Relaxed crystal structures

Li2BaTe2 (I4/mmm), relaxed in r2SCAN+rVV10:
{"group": "I4/mmm", "cell": {"a": 4.394, "c": 14.611}, "sites": [["Li", "4d", 0, 0.5, 0.25], ["Ba", "2a", 0, 0, 0], ["Te", "4e", 0, 0, 0.3658]]}
